Relaxed structures from a DFT study of the Al vacancy at the threading screw (c-type) dislocation in AlN (P63mc)

They can include metastable forms and reference structures, such as a clean host or a free molecule. Learned potentials proposed many of the starting structures, and made any amorphous part.

The defect in the dipole's cell (Al335N336, charge -1), relaxed in r2SCAN:
671
Lattice="17.0646 -18.8737 2.4891 20.2065 18.8737 -2.4891 0 0 9.9566" pbc="T T T"
N 26.636 11.681 -1.416
N 17.347 11.713 -1.31
N 15.775 14.425 -1.283
N 20.439 11.706 -1.191
N 23.54 11.695 -1.229
N 18.869 14.426 -1.062
Al 14.233 9.896 -1.012
N 21.982 14.409 -1.029
Al 26.667 9.874 -0.879
Al 15.806 7.23 -0.821
Al 25.125 7.175 -0.764
Al 17.338 9.913 -0.757
Al 15.765 12.603 -0.81
N 20.414 17.116 -0.765
Al 23.558 9.884 -0.692
Al 25.108 12.576 -0.67
Al 17.358 4.509 -0.562
Al 23.587 4.484 -0.553
Al 18.901 7.203 -0.65
Al 22.013 7.19 -0.632
Al 20.445 9.897 -0.648
Al 18.876 12.602 -0.599
Al 21.992 12.587 -0.561
Al 20.464 4.501 -0.483
Al 17.293 15.298 -0.456
Al 20.421 15.283 -0.362
N 34.332 1.799 -0.221
N 4.904 4.504 -0.099
Al 1.775 0.883 0.112
Al 4.879 0.882 0.103
N 31.109 1.775 0.099
N 7.974 4.61 0.102
Al 26.584 -0.953 0.236
Al 14.132 -0.922 0.196
Al 35.92 0.878 0.173
N 9.328 2.069 0.173
N 32.824 4.5 0.228
Al 7.929 0.929 0.257
Al 32.741 0.875 0.312
N 9.597 7.2 0.403
Al 15.781 -3.578 0.488
Al 25.159 -3.576 0.471
Al 6.445 3.596 0.489
N 11.158 9.883 0.545
N 11.066 -4.497 0.602
N 11.158 4.498 0.592
N 29.812 -4.54 0.675
Al 11.063 1.499 0.671
N 29.716 4.495 0.652
Al 12.672 -3.526 0.822
Al 7.978 6.348 0.81
N 12.712 7.202 0.764
Al 26.61 -6.37 0.886
Al 28.107 -3.782 0.899
Al 31.296 3.522 0.912
Al 9.445 3.768 0.886
N 28.191 7.186 0.863
N 14.261 9.903 0.89
N 12.875 1.958 1.041
N 26.632 9.874 1.021
N 7.968 -4.487 1.061
N 26.649 4.456 1.08
N 14.287 4.554 1.097
N 15.821 7.217 1.081
N 25.095 7.175 1.134
N 17.355 9.921 1.145
N 15.793 12.637 1.091
Al 11.131 -6.284 1.179
N 9.548 -1.742 1.228
N 28.272 1.658 1.175
Al 11.12 6.303 1.169
N 23.542 9.893 1.209
N 25.083 12.595 1.233
Al 9.57 -8.993 1.316
Al 29.738 -6.303 1.281
N 17.355 4.478 1.339
Al 29.777 6.269 1.266
N 18.904 7.194 1.252
N 22.001 7.186 1.27
Al 12.675 9 1.323
N 20.447 9.903 1.253
N 18.891 12.621 1.3
N 21.987 12.605 1.339
N 4.885 -4.475 1.356
N 20.455 4.477 1.42
N 23.56 4.469 1.351
N 17.316 15.33 1.435
Al 9.558 -3.623 1.518
N 6.411 -1.776 1.538
N 31.253 -1.735 1.474
N 25.119 1.756 1.504
Al 28.241 3.544 1.5
Al 28.22 8.972 1.458
Al 14.219 11.698 1.488
N 20.426 15.309 1.537
Al 8.01 -6.304 1.553
N 15.782 1.75 1.574
N 22.015 1.767 1.649
Al 12.71 3.681 1.558
Al 14.241 6.347 1.577
Al 26.675 6.265 1.61
Al 15.786 9.015 1.63
Al 31.232 -3.623 1.7
N 3.324 -1.768 1.686
N 34.351 -1.726 1.692
N 18.898 1.77 1.656
Al 25.106 8.97 1.709
Al 26.645 11.647 1.665
Al 29.663 0.631 1.844
Al 17.34 6.302 1.812
Al 23.563 6.283 1.84
Al 18.886 9.002 1.804
Al 21.997 8.989 1.832
Al 17.315 11.715 1.767
Al 23.544 11.681 1.847
Al 15.712 14.425 1.793
Al 6.454 -3.612 1.923
Al 15.784 3.609 1.911
Al 25.132 3.585 1.911
Al 20.45 6.296 1.903
Al 20.43 11.695 1.884
N 17.32 -0.929 1.982
N 20.452 -0.924 1.961
N 23.579 -0.932 1.98
N 1.777 0.925 2.013
N 4.885 0.929 2.01
Al 18.851 14.399 2.009
Al 21.978 14.382 2.046
Al 3.336 -3.6 2.091
N 14.108 -0.975 2.117
N 26.694 -0.936 2.118
N 7.934 0.94 2.122
N 35.924 0.934 2.071
Al 18.898 3.602 2.063
Al 22.014 3.596 2.063
N 18.888 -3.609 2.248
Al 7.865 -0.886 2.233
Al 10.66 -0.719 2.204
Al 14.152 0.947 2.182
Al 26.632 0.884 2.161
N 32.746 1.001 2.223
N 18.855 -14.378 2.346
N 22.012 -3.609 2.255
Al 4.871 -0.913 2.35
Al 17.336 0.912 2.325
Al 20.46 0.91 2.346
Al 23.579 0.907 2.316
Al 20.405 17.072 2.312
N 15.73 -14.38 2.443
N 20.44 -6.291 2.43
N 15.763 -3.617 2.385
N 25.143 -3.616 2.382
N 30.16 -1.137 2.392
Al 1.768 -0.91 2.4
Al 32.78 -0.884 2.395
Al 35.915 -0.907 2.425
N 10.964 0.996 2.428
N 6.465 3.62 2.395
N 17.31 -11.688 2.522
N 20.422 -11.679 2.489
N 18.875 -8.987 2.519
N 21.985 -8.975 2.55
N 17.325 -6.297 2.488
N 23.56 -6.297 2.52
N 23.52 -11.649 2.608
N 15.766 -9 2.634
N 14.196 -11.678 2.7
N 25.104 -8.997 2.732
N 14.212 -6.336 2.69
N 12.641 -3.679 2.728
Al 15.759 -1.766 2.722
Al 18.896 -1.778 2.65
Al 22.023 -1.777 2.654
Al 3.334 1.78 2.691
N 9.551 3.695 2.746
N 8.023 6.325 2.711
N 26.661 -6.326 2.787
N 28.237 -3.713 2.766
Al 28.345 -1.855 2.836
Al 25.151 -1.778 2.753
Al 6.421 1.784 2.784
Al 34.374 1.778 2.837
N 31.284 3.671 2.809
Al 17.302 -15.298 2.895
Al 20.409 -15.297 2.868
N 12.642 -8.989 2.887
Al 20.455 -4.47 2.897
Al 18.871 -12.597 3.041
N 11.077 -11.68 2.994
Al 17.344 -4.474 2.959
Al 23.573 -4.468 2.965
Al 4.899 4.486 2.976
Al 14.196 -15.308 3.069
Al 15.767 -12.599 3.145
Al 21.967 -12.586 3.085
Al 17.335 -9.896 3.147
Al 20.431 -9.882 3.107
Al 18.893 -7.178 3.065
Al 21.993 -7.167 3.087
N 11.083 -6.299 3.081
Al 9.489 1.849 3.054
N 11.161 6.278 3.07
Al 23.518 -9.867 3.222
N 9.532 -8.989 3.215
Al 15.797 -7.201 3.192
N 29.782 -6.29 3.182
Al 14.25 -4.534 3.173
Al 26.645 -4.498 3.249
Al 7.973 4.523 3.232
N 29.74 6.299 3.168
N 12.713 8.976 3.223
Al 14.229 -9.891 3.328
Al 25.083 -7.19 3.27
Al 12.731 -1.954 3.31
Al 32.879 4.526 3.272
Al 12.665 -12.593 3.387
N 9.416 -3.726 3.387
Al 31.369 1.926 3.372
N 28.115 3.68 3.379
N 28.191 8.987 3.359
N 14.262 11.687 3.385
Al 26.635 -9.878 3.475
Al 12.681 -7.199 3.477
N 7.95 -6.331 3.454
N 12.679 3.529 3.457
N 14.255 6.278 3.471
N 26.623 6.304 3.514
Al 9.567 7.197 3.474
N 15.807 8.988 3.528
Al 11.121 -9.899 3.621
Al 28.191 -7.191 3.584
N 31.273 -3.516 3.578
N 25.081 8.986 3.611
Al 11.127 9.9 3.625
N 26.628 11.67 3.568
Al 11.101 -4.51 3.667
N 29.646 1.169 3.652
Al 11.077 4.499 3.688
Al 29.756 4.502 3.723
N 17.352 6.277 3.711
N 23.539 6.277 3.743
N 18.896 8.992 3.705
N 21.991 8.989 3.734
N 17.341 11.71 3.667
N 23.537 11.7 3.749
N 15.78 14.43 3.688
Al 9.564 -7.209 3.836
Al 29.704 -4.507 3.791
N 6.415 -3.579 3.834
N 10.958 -1.381 3.797
N 15.796 3.567 3.802
N 25.086 3.571 3.821
N 20.445 6.281 3.803
N 20.438 11.703 3.786
Al 12.666 7.197 3.852
Al 28.218 7.192 3.934
N 18.878 14.416 3.912
N 21.985 14.41 3.949
N 3.321 -3.572 3.991
N 26.561 0.863 4.016
N 18.896 3.577 3.961
N 21.993 3.575 3.963
Al 14.224 9.9 3.967
N 7.888 -0.873 4.079
N 14.147 0.869 4.098
Al 28.007 1.967 4.101
Al 26.659 9.871 4.103
Al 7.957 -4.596 4.176
Al 9.278 -2.055 4.211
N 4.859 -0.88 4.25
N 17.327 0.879 4.219
N 20.445 0.882 4.244
N 23.542 0.879 4.214
Al 14.21 4.496 4.15
Al 26.644 4.543 4.194
Al 15.781 7.202 4.156
Al 25.104 7.198 4.215
Al 17.329 9.906 4.22
Al 15.761 12.612 4.165
N 20.426 17.112 4.215
Al 30.95 -1.706 4.33
N 1.763 -0.881 4.3
N 35.909 -0.877 4.322
N 32.743 -0.835 4.261
Al 12.502 1.78 4.268
Al 18.888 7.199 4.327
Al 22.001 7.194 4.347
Al 20.44 9.896 4.33
Al 23.55 9.892 4.287
Al 25.107 12.58 4.309
Al 4.884 -4.505 4.433
Al 17.327 4.499 4.413
Al 23.56 4.493 4.428
Al 18.876 12.596 4.377
Al 21.991 12.589 4.417
N 18.916 -1.807 4.55
Al 20.448 4.499 4.495
Al 17.307 15.281 4.515
N 15.822 -1.821 4.618
N 22.041 -1.806 4.554
N 25.202 -1.809 4.645
N 3.36 1.806 4.592
Al 15.731 1.806 4.594
Al 25.111 1.797 4.637
Al 20.426 15.28 4.616
Al 6.414 -1.811 4.673
Al 34.296 -1.785 4.742
N 6.5 1.805 4.686
Al 18.886 1.808 4.724
Al 22.007 1.804 4.729
N 34.414 1.818 4.734
N 17.303 -15.262 4.795
N 20.417 -15.264 4.769
N 20.465 -4.492 4.799
Al 3.32 -1.808 4.77
N 28.512 -1.801 4.776
N 18.874 -12.578 4.942
N 17.347 -4.503 4.86
N 23.599 -4.491 4.874
N 9.681 1.854 4.912
N 4.929 4.496 4.879
N 14.189 -15.254 4.965
N 15.759 -12.574 5.045
N 21.984 -12.571 4.987
N 17.332 -9.894 5.047
N 20.441 -9.88 5.009
N 18.895 -7.19 4.967
N 22.011 -7.18 4.99
Al 20.479 -0.883 5.035
Al 23.616 -0.883 5.048
N 23.548 -9.873 5.121
N 15.794 -7.223 5.092
N 14.275 -4.609 5.07
N 26.731 -4.487 5.143
N 12.92 -2.067 5.142
Al 17.371 -0.881 5.052
Al 26.859 -0.926 5.059
Al 1.797 0.883 5.09
Al 4.917 0.879 5.092
Al 35.966 0.883 5.145
N 8.051 4.513 5.123
Al 17.288 -17.092 5.206
N 14.211 -9.877 5.228
N 25.126 -7.194 5.166
Al 14.322 -0.927 5.221
Al 8.113 0.923 5.188
N 31.522 2.048 5.199
N 32.892 4.599 5.171
N 12.65 -12.544 5.279
Al 18.913 -3.574 5.326
Al 22.029 -3.573 5.33
Al 32.913 0.878 5.346
Al 18.864 -14.395 5.423
N 26.673 -9.889 5.373
N 12.652 -7.201 5.38
N 9.611 7.191 5.372
Al 15.763 -14.393 5.522
N 11.092 -9.886 5.522
N 28.246 -7.2 5.479
Al 20.452 -6.269 5.508
Al 15.808 -3.593 5.45
Al 25.143 -3.563 5.483
Al 6.47 3.579 5.483
N 11.16 9.883 5.523
Al 17.33 -11.694 5.599
Al 20.425 -11.684 5.567
Al 18.889 -8.981 5.596
Al 21.985 -8.967 5.63
Al 17.352 -6.282 5.561
Al 23.558 -6.264 5.603
N 11.09 -4.496 5.567
Al 11.187 -1.496 5.646
Al 29.819 1.435 5.611
N 11.18 4.498 5.582
N 29.74 4.502 5.632
Al 23.514 -11.666 5.694
Al 15.798 -9 5.713
N 9.536 -7.197 5.738
N 29.82 -4.495 5.673
N 12.709 7.193 5.749
Al 14.231 -11.676 5.773
Al 25.09 -8.976 5.809
Al 14.274 -6.344 5.782
Al 26.661 -6.268 5.842
Al 28.246 -3.468 5.835
Al 9.577 3.529 5.806
Al 8.017 6.294 5.781
N 28.189 7.206 5.835
Al 12.806 -3.764 5.856
N 28.027 1.935 5.926
N 14.261 9.898 5.866
Al 12.679 -8.993 5.964
N 9.372 -1.955 6.023
Al 31.424 3.73 5.956
N 14.276 4.491 6.033
N 26.641 9.899 6.004
Al 11.122 -11.682 6.078
Al 11.13 -6.299 6.144
N 7.958 -4.549 6.081
N 26.628 4.534 6.099
N 15.814 7.2 6.053
N 25.088 7.204 6.117
N 17.357 9.909 6.121
N 15.809 12.616 6.068
N 12.698 1.745 6.198
Al 11.117 6.286 6.159
Al 29.776 6.292 6.237
N 18.904 7.194 6.229
N 22 7.189 6.249
N 20.449 9.903 6.231
N 23.543 9.905 6.188
N 25.094 12.608 6.208
Al 9.572 -8.994 6.291
Al 29.736 -6.262 6.27
N 4.884 -4.469 6.334
N 31.256 -1.677 6.289
N 17.355 4.483 6.316
N 23.556 4.473 6.329
Al 12.677 8.994 6.3
N 18.899 12.614 6.278
N 21.994 12.609 6.318
N 20.456 4.48 6.398
Al 28.226 8.99 6.437
N 17.347 15.318 6.416
Al 9.538 -3.677 6.539
N 25.129 1.745 6.534
N 15.831 1.779 6.498
Al 12.689 3.627 6.492
Al 28.201 3.625 6.544
Al 14.236 6.307 6.531
Al 14.225 11.693 6.46
N 20.439 15.308 6.516
Al 8.005 -6.342 6.555
Al 31.263 -3.532 6.633
N 34.374 -1.752 6.65
N 6.462 -1.747 6.57
N 18.912 1.774 6.627
N 22.017 1.77 6.63
Al 26.666 6.317 6.612
Al 15.783 9.003 6.602
Al 26.668 11.683 6.644
N 3.341 -1.764 6.673
Al 25.108 8.994 6.692
Al 17.325 11.701 6.744
Al 17.34 6.304 6.789
Al 23.563 6.289 6.819
Al 18.888 8.999 6.782
Al 22.001 8.992 6.81
Al 23.553 11.691 6.825
Al 15.753 14.394 6.766
Al 6.461 -3.606 6.903
N 20.472 -0.924 6.937
N 23.598 -0.934 6.944
Al 15.79 3.615 6.888
Al 25.131 3.59 6.896
Al 20.451 6.297 6.881
Al 20.437 11.694 6.863
N 26.816 -1.01 6.991
N 17.363 -0.928 6.959
N 1.8 0.924 6.991
N 4.927 0.93 6.988
N 35.963 0.93 7.047
Al 18.903 3.605 7.037
Al 22.016 3.598 7.043
Al 18.87 14.391 6.991
Al 21.992 14.385 7.025
N 17.306 -17.064 7.105
Al 3.341 -3.598 7.073
N 14.315 -0.938 7.086
Al 26.75 0.894 7.107
N 8.137 0.974 7.109
N 18.903 -3.61 7.228
N 22.023 -3.613 7.231
Al 8.097 -0.946 7.173
Al 30.079 -0.668 7.212
Al 11.582 0.729 7.175
Al 14.378 0.889 7.197
N 32.896 0.903 7.233
N 18.871 -14.377 7.324
Al 4.909 -0.911 7.331
Al 17.372 0.914 7.299
Al 20.47 0.911 7.324
Al 23.586 0.904 7.292
Al 20.42 17.074 7.288
N 15.757 -14.367 7.422
N 20.447 -6.295 7.408
N 15.786 -3.619 7.357
N 25.146 -3.622 7.379
N 11.287 -0.988 7.399
Al 1.782 -0.909 7.379
Al 32.847 -0.945 7.387
Al 35.93 -0.91 7.394
N 29.869 1.095 7.424
N 6.485 3.615 7.379
N 17.321 -11.683 7.5
N 20.434 -11.683 7.469
N 18.883 -8.988 7.497
N 21.994 -8.985 7.53
N 17.335 -6.299 7.463
N 23.564 -6.298 7.503
N 23.544 -11.679 7.591
N 15.776 -8.989 7.614
Al 18.919 -1.778 7.631
Al 22.036 -1.779 7.627
N 14.218 -11.647 7.673
N 25.108 -9.005 7.705
N 14.228 -6.321 7.684
N 26.671 -6.344 7.726
N 12.698 -3.692 7.716
N 28.256 -3.684 7.724
Al 15.829 -1.782 7.743
Al 25.179 -1.759 7.687
Al 3.358 1.779 7.665
Al 6.491 1.766 7.72
N 9.605 3.678 7.712
N 8.034 6.331 7.673
Al 20.425 -15.297 7.846
Al 34.419 1.772 7.834
N 31.345 3.663 7.831
Al 17.319 -15.296 7.874
N 12.647 -8.978 7.865
Al 17.357 -4.48 7.935
Al 20.464 -4.473 7.877
Al 14.22 -15.287 8.029
Al 18.88 -12.596 8.02
N 11.089 -11.662 7.981
Al 18.899 -7.18 8.044
N 11.088 -6.273 8.046
Al 23.576 -4.469 7.963
Al 12.761 -1.844 8.021
Al 4.909 4.476 7.957
Al 15.778 -12.588 8.121
Al 21.979 -12.595 8.066
Al 17.341 -9.893 8.127
Al 20.437 -9.886 8.087
Al 21.998 -7.174 8.068
Al 31.357 1.815 8.137
N 11.165 6.296 8.061
N 29.742 6.273 8.136
Al 23.531 -9.886 8.197
N 9.537 -8.968 8.193
Al 15.807 -7.195 8.179
Al 25.093 -7.198 8.237
N 29.784 -6.288 8.168
Al 14.278 -4.517 8.201
Al 26.665 -4.532 8.2
Al 7.999 4.533 8.161
N 12.721 8.98 8.2
Al 14.239 -9.872 8.308
Al 9.516 1.955 8.297
Al 32.911 4.511 8.294
N 28.195 8.976 8.338
Al 12.701 -12.539 8.372
Al 26.639 -9.887 8.449
N 9.567 -3.524 8.439
Al 28.156 -1.985 8.406
N 28.229 3.486 8.443
N 12.828 3.726 8.361
N 14.297 6.331 8.432
N 14.272 11.676 8.359
Al 12.684 -7.187 8.45
N 7.991 -6.271 8.451
N 31.364 -3.545 8.536
N 26.654 6.26 8.508
Al 9.568 7.193 8.457
N 15.822 9.002 8.503
Al 11.123 -9.881 8.603
Al 28.19 -7.188 8.566
Al 11.147 4.509 8.647
N 25.093 8.976 8.591
Al 11.127 9.876 8.603
Al 11.172 -4.491 8.664
Al 29.756 -4.487 8.74
Al 29.8 4.473 8.718
N 17.366 6.285 8.692
N 23.551 6.27 8.719
N 18.902 8.995 8.685
N 21.996 8.988 8.712
Al 9.581 -7.188 8.827
N 6.445 -3.563 8.795
N 29.691 -1.138 8.823
N 11.285 1.38 8.775
N 15.827 3.58 8.798
N 25.109 3.556 8.787
N 20.455 6.282 8.782
Al 12.685 7.206 8.819
N 18.916 3.578 8.937
N 22.009 3.577 8.942
Al 28.232 7.177 8.921
N 3.339 -3.57 8.972
N 26.745 0.833 9.023
N 14.352 0.873 9.045
Al 8.036 -4.489 9.135
N 8.098 -0.869 9.09
Al 26.709 4.451 9.15
Al 14.289 4.597 9.149
N 4.911 -0.878 9.225
N 17.379 0.881 9.199
N 20.468 0.884 9.223
N 23.576 0.882 9.186
Al 28.463 1.637 9.157
Al 12.966 2.056 9.184
Al 9.751 -1.776 9.256
N 1.78 -0.881 9.279
N 32.785 -0.913 9.284
N 35.923 -0.878 9.295
Al 4.913 -4.492 9.409
N 18.88 -1.806 9.533
N 21.988 -1.808 9.528
Al 31.157 -1.83 9.522
Al 6.514 -1.803 9.59
N 15.742 -1.806 9.645
N 25.046 -1.805 9.581
N 3.33 1.807 9.566
N 6.424 1.821 9.617
Al 15.83 1.812 9.633
Al 25.198 1.78 9.553
N 20.428 -15.265 9.746
Al 3.351 -1.804 9.74
Al 34.349 -1.802 9.747
Al 18.92 1.811 9.71
Al 22.036 1.807 9.702
N 17.314 -15.264 9.775
N 17.321 -4.495 9.839
N 20.449 -4.493 9.779
N 14.203 -15.263 9.933
N 18.875 -12.577 9.921
N 18.883 -7.187 9.946
N 23.578 -4.501 9.861
N 12.56 -1.854 9.879
N 15.761 -12.573 10.023
N 21.985 -12.58 9.966
N 17.324 -9.886 10.027
N 20.435 -9.883 9.988
N 21.998 -7.186 9.967
Al 17.329 -0.878 10.043
Al 20.446 -0.882 10.016
Al 23.535 -0.875 10.027
N 23.536 -9.89 10.094
N 25.091 -7.251 10.137
N 15.769 -7.195 10.077
N 26.629 -4.694 10.084
N 14.196 -4.512 10.092
N 27.783 -2.217 10.129
Al 17.308 -17.094 10.187
N 14.207 -9.874 10.209
N 12.661 -12.556 10.272
N 12.637 -7.193 10.349
Al 18.896 -3.574 10.304
Al 22.015 -3.574 10.309
Al 18.871 -14.395 10.401
N 26.668 -9.899 10.352
Al 15.769 -14.394 10.495
Al 20.426 -11.687 10.545
N 11.09 -9.888 10.501
N 28.235 -7.231 10.469
Al 17.339 -6.275 10.544
Al 20.443 -6.269 10.485
Al 17.329 -11.691 10.577
Al 18.884 -8.979 10.575
Al 21.981 -8.972 10.605
Al 23.551 -6.275 10.573
Al 23.515 -11.676 10.664
Al 15.787 -8.984 10.693
N 9.538 -7.192 10.725
Al 14.235 -11.675 10.759
Al 25.073 -9.008 10.787
Al 14.232 -6.292 10.755
Al 12.675 -8.986 10.943
Al 11.121 -11.691 11.052
N 17.273 -17.069 12.089
